Relaxed crystal structures

Ga7BN8 (Cm), relaxed in r2SCAN:
{"group": "Cm", "cell": {"a": 10.127, "b": 6.215, "c": 7.377, "beta": 133.1}, "sites": [["Ga", "2a", 0, 0, 0], ["Ga", "2a", 0.0972, 0, 0.6761], ["Ga", "2a", 0.5184, 0, 0.0025], ["Ga", "4b", 0.2661, 0.2506, 0.5136], ["Ga", "4b", 0.3446, 0.2446, 0.1737], ["B", "2a", 0.5934, 0, 0.6744], ["N", "2a", 0.3287, 0, 0.0038], ["N", "2a", 0.4301, 0, 0.6711], ["N", "2a", 0.792, 0, 0.9683], ["N", "2a", 0.9101, 0, 0.6752], ["N", "4b", 0.0777, 0.2775, 0.5267], ["N", "4b", 0.1548, 0.2452, 0.1754]]}

Ga3AlN4 (Pm), relaxed in r2SCAN:
{"group": "Pm", "cell": {"a": 5.139, "b": 3.163, "c": 5.477, "beta": 90.04}, "sites": [["Ga", "1a", 0, 0, 0], ["Ga", "1a", 0.4994, 0, 0.6653], ["Ga", "1b", 0.0001, 0.5, 0.4964], ["Al", "1b", 0.4987, 0.5, 0.1642], ["N", "1a", 0.3819, 0, 0.0055], ["N", "1a", 0.879, 0, 0.6653], ["N", "1b", 0.3798, 0.5, 0.4909], ["N", "1b", 0.8675, 0.5, 0.1642]]}

Mg4Ga2N (I41/amd), relaxed in r2SCAN:
{"group": "I4_1/amd", "origin": 2, "cell": {"a": 4.225, "c": 25.279}, "sites": [["Mg", "8e", 0, 0.25, 0.1222], ["Mg", "8e", 0, 0.25, 0.7916], ["Ga", "8e", 0, 0.25, 0.2839], ["N", "4a", 0, 0.75, 0.125]]}
